Relaxed structures: SnS2

In SnS2, one Sn atom in 12 (site 2 of 2) was replaced by Ca, Sc or Hf. All runs used one cell of 36 atoms, in which the atoms and the lattice relaxed.

Ca substituting for Sn (site 2 of 2) in SnS2 (R-3m), 1 in 12, spin-polarized, relaxed in r2SCAN+D3(BJ) (doubtful: the cell, or its vacuum, may be too small for this result):
{"group": "R3m", "cell": {"a": 7.355, "c": 53.536}, "sites": [["Ca", "3a", 0, 0, 0.9397], ["S", "3a", 0, 0, 0.1389], ["S", "3a", 0, 0, 0.2521], ["S", "3a", 0, 0, 0.3616], ["S", "3a", 0, 0, 0.6406], ["S", "3a", 0, 0, 0.7493], ["S", "3a", 0, 0, 0.8603], ["S", "9b", 0.0012, 0.5006, 0.86], ["S", "9b", 0.004, 0.502, 0.6389], ["S", "9b", 0.0562, 0.5281, 0.249], ["S", "9b", 0.1667, 0.3334, 0.0827], ["S", "9b", 0.1668, 0.3336, 0.4725], ["S", "9b", 0.1669, 0.3338, 0.695], ["Sn", "3a", 0, 0, 0.0555], ["Sn", "3a", 0, 0, 0.4997], ["Sn", "9b", 0.0002, 0.5001, 0.0554], ["Sn", "9b", 0.0061, 0.5031, 0.9477], ["Sn", "9b", 0.167, 0.334, 0.8329]]}

Ca substituting for Sn (site 2 of 2) in SnS2 (R-3m), 1 in 12, spin-polarized, relaxed in rVV10 (doubtful):
{"group": "R3m", "cell": {"a": 7.553, "c": 51.247}, "sites": [["Ca", "3a", 0, 0, 0.9436], ["S", "3a", 0, 0, 0.1383], ["S", "3a", 0, 0, 0.2493], ["S", "3a", 0, 0, 0.3592], ["S", "3a", 0, 0, 0.641], ["S", "3a", 0, 0, 0.7502], ["S", "3a", 0, 0, 0.8626], ["S", "9b", 0.0005, 0.5002, 0.7502], ["S", "9b", 0.0009, 0.5004, 0.8628], ["S", "9b", 0.0011, 0.5006, 0.1384], ["S", "9b", 0.0221, 0.511, 0.2486], ["S", "9b", 0.1668, 0.3336, 0.6925], ["S", "9b", 0.1726, 0.3452, 0.974], ["Sn", "3a", 0, 0, 0.0545], ["Sn", "3a", 0, 0, 0.5009], ["Sn", "9b", 0, 0.5, 0.0546], ["Sn", "9b", 0.0001, 0.5, 0.9453], ["Sn", "9b", 0.0004, 0.5002, 0.5005]]}

Sc substituting for Sn (site 2 of 2) in SnS2 (R-3m), 1 in 12, spin-polarized, relaxed in r2SCAN+D3(BJ):
{"group": "R3m", "cell": {"a": 7.353, "c": 52.311}, "sites": [["S", "3a", 0, 0, 0.1399], ["S", "3a", 0, 0, 0.2498], ["S", "3a", 0, 0, 0.3604], ["S", "3a", 0, 0, 0.6381], ["S", "3a", 0, 0, 0.751], ["S", "3a", 0, 0, 0.8609], ["S", "9b", 0.0001, 0.5001, 0.638], ["S", "9b", 0.0004, 0.5002, 0.1399], ["S", "9b", 0.0016, 0.5008, 0.8614], ["S", "9b", 0.1667, 0.3334, 0.0843], ["S", "9b", 0.1667, 0.3334, 0.6937], ["S", "9b", 0.1679, 0.3359, 0.5827], ["Sc", "3a", 0, 0, 0.5555], ["Sn", "3a", 0, 0, 0.4454], ["Sn", "3a", 0, 0, 0.9991], ["Sn", "9b", 0.0002, 0.5001, 0.5553], ["Sn", "9b", 0.1667, 0.3333, 0.3325], ["Sn", "9b", 0.1668, 0.3336, 0.7788]]}

Sc substituting for Sn (site 2 of 2) in SnS2 (R-3m), 1 in 12, spin-polarized, relaxed in rVV10:
{"group": "R3m", "cell": {"a": 7.514, "c": 51.425}, "sites": [["S", "3a", 0, 0, 0.1405], ["S", "3a", 0, 0, 0.25], ["S", "3a", 0, 0, 0.3627], ["S", "3a", 0, 0, 0.6384], ["S", "3a", 0, 0, 0.7495], ["S", "3a", 0, 0, 0.8591], ["S", "9b", 0.0003, 0.5001, 0.2501], ["S", "9b", 0.0003, 0.5002, 0.6384], ["S", "9b", 0.0007, 0.5004, 0.75], ["S", "9b", 0.0016, 0.5008, 0.1397], ["S", "9b", 0.1667, 0.3334, 0.6962], ["S", "9b", 0.1669, 0.3338, 0.1923], ["Sc", "3a", 0, 0, 0.4445], ["Sn", "3a", 0, 0, 0.0007], ["Sn", "3a", 0, 0, 0.5545], ["Sn", "9b", 0.0005, 0.5002, 0.5544], ["Sn", "9b", 0.1667, 0.3334, 0.334], ["Sn", "9b", 0.1667, 0.3335, 0.7783]]}

Hf substituting for Sn (site 2 of 2) in SnS2 (R-3m), 1 in 12, relaxed in r2SCAN+D3(BJ):
{"group": "R3m", "cell": {"a": 7.321, "c": 53.589}, "sites": [["Hf", "3a", 0, 0, 0.9447], ["S", "3a", 0, 0, 0.1393], ["S", "3a", 0, 0, 0.2509], ["S", "3a", 0, 0, 0.3616], ["S", "3a", 0, 0, 0.6383], ["S", "3a", 0, 0, 0.7494], ["S", "3a", 0, 0, 0.8605], ["S", "9b", 0.0002, 0.5001, 0.3615], ["S", "9b", 0.0004, 0.5002, 0.7494], ["S", "9b", 0.0004, 0.5002, 0.1394], ["S", "9b", 0.0005, 0.5002, 0.8606], ["S", "9b", 0.001, 0.5005, 0.6385], ["S", "9b", 0.1673, 0.3346, 0.584], ["Sn", "3a", 0, 0, 0.0554], ["Sn", "3a", 0, 0, 0.5001], ["Sn", "9b", 0.0002, 0.5001, 0.0555], ["Sn", "9b", 0.1667, 0.3334, 0.8332], ["Sn", "9b", 0.1668, 0.3335, 0.2779]]}

Hf substituting for Sn (site 2 of 2) in SnS2 (R-3m), 1 in 12, relaxed in rVV10:
{"group": "R3m", "cell": {"a": 7.479, "c": 52.67}, "sites": [["Hf", "3a", 0, 0, 0.9442], ["S", "3a", 0, 0, 0.1382], ["S", "3a", 0, 0, 0.2501], ["S", "3a", 0, 0, 0.3605], ["S", "3a", 0, 0, 0.6396], ["S", "3a", 0, 0, 0.7503], ["S", "3a", 0, 0, 0.8614], ["S", "9b", 0.0005, 0.5002, 0.3604], ["S", "9b", 0.0008, 0.5004, 0.7503], ["S", "9b", 0.0008, 0.5004, 0.1383], ["S", "9b", 0.0009, 0.5004, 0.8616], ["S", "9b", 0.005, 0.5025, 0.6395], ["S", "9b", 0.1679, 0.3358, 0.5833], ["Sn", "3a", 0, 0, 0.0552], ["Sn", "3a", 0, 0, 0.5001], ["Sn", "9b", 0.0003, 0.5002, 0.9449], ["Sn", "9b", 0.0003, 0.5002, 0.0554], ["Sn", "9b", 0.1667, 0.3335, 0.8332]]}
